Relaxed structures: R-3m SrCN2(01-12) on Pnma Sr2Sn(100)

5 cells of SrCN2(01-12) on 2 of Sr2Sn(100), with [01-1-1] along [010]; the film is strained by +2.0% and −3.3% in the plane and +1.8% along its normal. The learned potential PET-MAD placed the film on the substrate, for up to three pairs of terminations. DFT then relaxed up to 6 Å on each side of the interface, with the rest of the substrate held and the rest of the film rigid, and the same atoms of each slab alone.

The interface (30 C, 60 N, 24 Sn and 78 Sr atoms), relaxed in r2SCAN+rVV10:
192
Lattice="5.3505 0 0 0 20.1553 0 0 0 57.6" pbc="T T F"
Sr 1.34 8.2 7.232
Sr 1.34 18.277 7.232
Sr 1.336 4.123 7.714
Sr 1.336 14.201 7.714
Sn 4.017 6.237 8.5
Sn 4.017 16.315 8.5
Sn 1.341 1.127 8.95
Sn 1.341 11.204 8.95
Sr 4.016 9.497 9.668
Sr 4.016 19.574 9.668
Sr 4.018 3.242 10.64
Sr 4.018 13.319 10.64
Sr 1.345 6.861 11.094
Sr 1.345 16.938 11.094
Sr 1.338 0.743 12.259
Sr 1.338 10.821 12.259
Sn 4.013 9 13.037
Sn 4.013 19.078 13.037
Sn 1.338 3.962 13.057
Sn 1.338 14.039 13.057
Sr 4.013 5.782 13.835
Sr 4.013 15.859 13.835
Sr 4.013 1.824 14.965
Sr 4.013 11.902 14.965
Sr 1.338 8.253 15.323
Sr 1.338 18.331 15.323
Sr 1.338 4.296 16.453
Sr 1.338 14.373 16.453
Sn 4.013 6.116 17.231
Sn 4.013 16.194 17.231
Sn 1.338 1.077 17.251
Sn 1.338 11.155 17.251
Sr 4.013 9.335 18.029
Sr 4.013 19.412 18.029
Sr 4.013 3.214 19.159
Sr 4.013 13.292 19.159
Sr 1.338 6.863 19.517
Sr 1.338 16.941 19.517
Sr 1.338 0.743 20.647
Sr 1.338 10.821 20.647
Sn 1.338 3.962 21.445
Sn 4.013 9 21.425
Sn 1.338 14.039 21.445
Sn 4.013 19.078 21.425
Sr 4.013 5.782 22.223
Sr 4.013 15.859 22.223
Sr 4.013 1.824 23.353
Sr 4.013 11.902 23.353
Sr 1.338 8.253 23.711
Sr 1.338 18.331 23.711
Sr 1.338 4.296 24.841
Sr 1.338 14.373 24.841
Sn 1.338 1.077 25.639
Sn 4.013 6.116 25.619
Sn 1.338 11.155 25.639
Sn 4.013 16.194 25.619
Sr 4.013 9.316 26.447
Sr 4.021 19.376 26.428
Sr 4.051 3.227 27.521
Sr 3.979 13.346 27.622
Sr 1.403 6.821 28.082
Sr 1.294 16.849 28.154
Sr 1.409 0.596 28.975
Sr 1.291 10.694 29.053
Sn 3.964 8.944 29.792
Sn 4.072 19.068 29.787
Sn 1.474 3.849 30.13
Sn 1.225 13.957 30.253
Sr 4.144 5.885 30.91
Sr 3.943 16.068 31.147
Sr 4.191 1.96 31.239
Sr 3.948 12.036 31.468
N 3.632 5.907 33.433
N 3.37 13.854 33.426
N 3.545 17.375 33.461
N 3.518 10.428 33.608
N 3.57 1.792 33.686
Sr 2.131 8.055 33.758
Sr 2.127 19.755 33.798
Sr 1.982 3.878 33.862
C 4.745 5.953 33.963
Sr 1.701 15.775 34.008
C 4.615 17.675 33.981
C 4.726 1.74 34.109
C 4.607 10.112 34.073
Sr 1.677 11.998 34.14
C 4.398 13.889 34.098
N 0.548 1.692 34.472
N 0.517 5.996 34.462
N 0.362 9.803 34.523
N 0.35 17.969 34.488
N 0.09 13.917 34.744
N 2.397 7.951 36.39
N 2.4 19.823 36.41
N 2.401 3.865 36.459
N 2.213 15.85 36.528
N 2.195 11.958 36.612
C 3.491 3.838 37.032
C 3.445 7.88 37.034
C 3.458 19.913 37.035
Sr 0.873 1.791 37.06
Sr 0.826 5.871 37.051
Sr 0.707 9.831 37.109
C 3.292 15.912 37.117
Sr 0.699 17.949 37.083
C 3.296 11.89 37.158
Sr 0.583 13.917 37.21
N 4.579 3.811 37.61
N 4.491 7.807 37.68
N 4.394 11.822 37.706
N 4.369 15.975 37.709
N 4.513 20.004 37.663
N 1.109 1.87 39.658
N 1.109 5.901 39.658
N 1.109 9.932 39.658
N 1.109 13.963 39.658
N 1.109 17.994 39.658
C 2.172 1.767 40.264
Sr 4.846 3.783 40.265
C 2.172 5.798 40.264
Sr 4.846 7.814 40.265
C 2.172 9.829 40.264
Sr 4.846 11.845 40.265
C 2.172 13.86 40.264
Sr 4.846 15.876 40.265
C 2.172 17.891 40.264
Sr 4.846 19.907 40.265
N 3.236 1.668 40.871
N 3.236 5.699 40.871
N 3.236 9.73 40.871
N 3.236 13.761 40.871
N 3.236 17.792 40.871
N 5.095 3.886 42.833
N 5.095 7.917 42.833
N 5.095 11.948 42.833
N 5.095 15.979 42.833
N 5.095 20.01 42.833
Sr 3.481 1.767 43.439
C 0.807 3.783 43.439
Sr 3.481 5.798 43.439
C 0.807 7.814 43.439
Sr 3.481 9.829 43.439
C 0.807 11.845 43.439
Sr 3.481 13.86 43.439
C 0.807 15.876 43.439
Sr 3.481 17.891 43.439
C 0.807 19.907 43.439
N 1.871 3.683 44.045
N 1.871 7.714 44.045
N 1.871 11.745 44.045
N 1.871 15.776 44.045
N 1.871 19.807 44.045
N 3.833 1.725 46.028
N 3.833 5.756 46.028
N 3.833 9.787 46.028
N 3.833 13.819 46.028
N 3.833 17.85 46.028
C 4.914 1.723 46.609
Sr 2.243 3.738 46.64
C 4.914 5.754 46.609
Sr 2.243 7.769 46.64
C 4.914 9.785 46.609
Sr 2.243 11.8 46.64
C 4.914 13.816 46.609
Sr 2.243 15.831 46.64
C 4.914 17.847 46.609
Sr 2.243 19.862 46.64
N 0.647 1.722 47.187
N 0.647 5.753 47.187
N 0.647 9.784 47.187
N 0.647 13.815 47.187
N 0.647 17.846 47.187
N 2.533 3.739 49.256
N 2.533 7.77 49.256
N 2.533 11.801 49.256
N 2.533 15.832 49.256
N 2.533 19.863 49.256
Sr 0.928 1.725 49.721
C 3.674 3.738 49.744
Sr 0.928 5.756 49.721
C 3.674 7.769 49.744
Sr 0.928 9.787 49.721
C 3.674 11.8 49.744
Sr 0.928 13.818 49.721
C 3.674 15.831 49.744
Sr 0.928 17.849 49.721
C 3.674 19.862 49.744
N 4.8 3.742 50.208
N 4.8 7.773 50.208
N 4.8 11.804 50.208
N 4.8 15.835 50.208
N 4.8 19.866 50.208

The strained slab of R-3m SrCN2(01-12) alone (30 C, 60 N and 30 Sr atoms), relaxed in r2SCAN+rVV10:
120
Lattice="5.3505 0 0 0 20.1553 0 0 0 30.24" pbc="T T F"
N 3.458 1.806 6.784
N 3.458 5.837 6.784
N 3.458 9.868 6.784
N 3.458 13.899 6.784
N 3.458 17.93 6.784
C 4.585 1.806 7.256
Sr 1.979 3.821 7.263
C 4.585 5.837 7.256
Sr 1.979 7.852 7.263
C 4.585 9.868 7.256
Sr 1.979 11.883 7.263
C 4.585 13.899 7.256
Sr 1.979 15.914 7.263
C 4.585 17.93 7.256
Sr 1.979 19.945 7.263
N 0.379 1.805 7.734
N 0.379 5.836 7.734
N 0.379 9.867 7.734
N 0.379 13.898 7.734
N 0.379 17.929 7.734
N 2.231 3.823 9.798
N 2.231 7.854 9.798
N 2.231 11.885 9.798
N 2.231 15.915 9.798
N 2.231 19.947 9.798
Sr 0.636 1.804 10.341
Sr 0.636 5.836 10.341
Sr 0.636 9.867 10.341
Sr 0.636 13.898 10.341
Sr 0.636 17.929 10.341
C 3.318 3.82 10.374
C 3.318 7.851 10.374
C 3.318 11.882 10.374
C 3.318 15.913 10.374
C 3.318 19.944 10.374
N 4.404 3.817 10.95
N 4.404 7.848 10.95
N 4.404 11.879 10.95
N 4.404 15.91 10.95
N 4.404 19.941 10.95
N 1.026 1.862 12.924
N 1.026 5.893 12.924
N 1.026 9.924 12.924
N 1.026 13.955 12.924
N 1.026 17.986 12.924
C 2.089 1.759 13.529
Sr 4.763 3.774 13.53
C 2.089 5.79 13.529
Sr 4.763 7.805 13.53
C 2.089 9.821 13.529
Sr 4.763 11.836 13.53
C 2.089 13.852 13.529
Sr 4.763 15.867 13.53
C 2.089 17.883 13.529
Sr 4.763 19.898 13.53
N 3.153 1.659 14.136
N 3.153 5.69 14.136
N 3.153 9.722 14.136
N 3.153 13.752 14.136
N 3.153 17.784 14.136
N 5.011 3.877 16.098
N 5.011 7.908 16.098
N 5.011 11.939 16.098
N 5.011 15.971 16.098
N 5.011 20.002 16.098
Sr 3.398 1.759 16.704
C 0.724 3.774 16.704
Sr 3.398 5.79 16.704
C 0.724 7.805 16.704
Sr 3.398 9.821 16.704
C 0.724 11.836 16.704
Sr 3.398 13.852 16.704
C 0.724 15.867 16.704
Sr 3.398 17.883 16.704
C 0.724 19.899 16.704
N 1.788 3.675 17.31
N 1.788 7.706 17.31
N 1.788 11.737 17.31
N 1.788 15.768 17.31
N 1.788 19.799 17.31
N 3.75 1.717 19.293
N 3.75 5.748 19.293
N 3.75 9.779 19.293
N 3.75 13.81 19.293
N 3.75 17.841 19.293
C 4.831 1.715 19.874
Sr 2.16 3.73 19.905
C 4.831 5.746 19.874
Sr 2.16 7.761 19.905
C 4.831 9.777 19.874
Sr 2.16 11.792 19.905
C 4.831 13.808 19.874
Sr 2.16 15.823 19.905
C 4.831 17.839 19.874
Sr 2.16 19.854 19.905
N 0.564 1.714 20.452
N 0.564 5.745 20.452
N 0.564 9.776 20.452
N 0.564 13.807 20.452
N 0.564 17.838 20.452
N 2.45 3.731 22.521
N 2.45 7.762 22.521
N 2.45 11.793 22.521
N 2.45 15.824 22.521
N 2.45 19.855 22.521
Sr 0.845 1.717 22.986
C 3.591 3.73 23.009
Sr 0.845 5.748 22.986
C 3.591 7.761 23.009
Sr 0.845 9.779 22.986
C 3.591 11.792 23.009
Sr 0.845 13.81 22.986
C 3.591 15.823 23.009
Sr 0.845 17.841 22.986
C 3.591 19.854 23.009
N 4.717 3.734 23.473
N 4.717 7.765 23.473
N 4.717 11.796 23.473
N 4.717 15.827 23.473
N 4.717 19.858 23.473
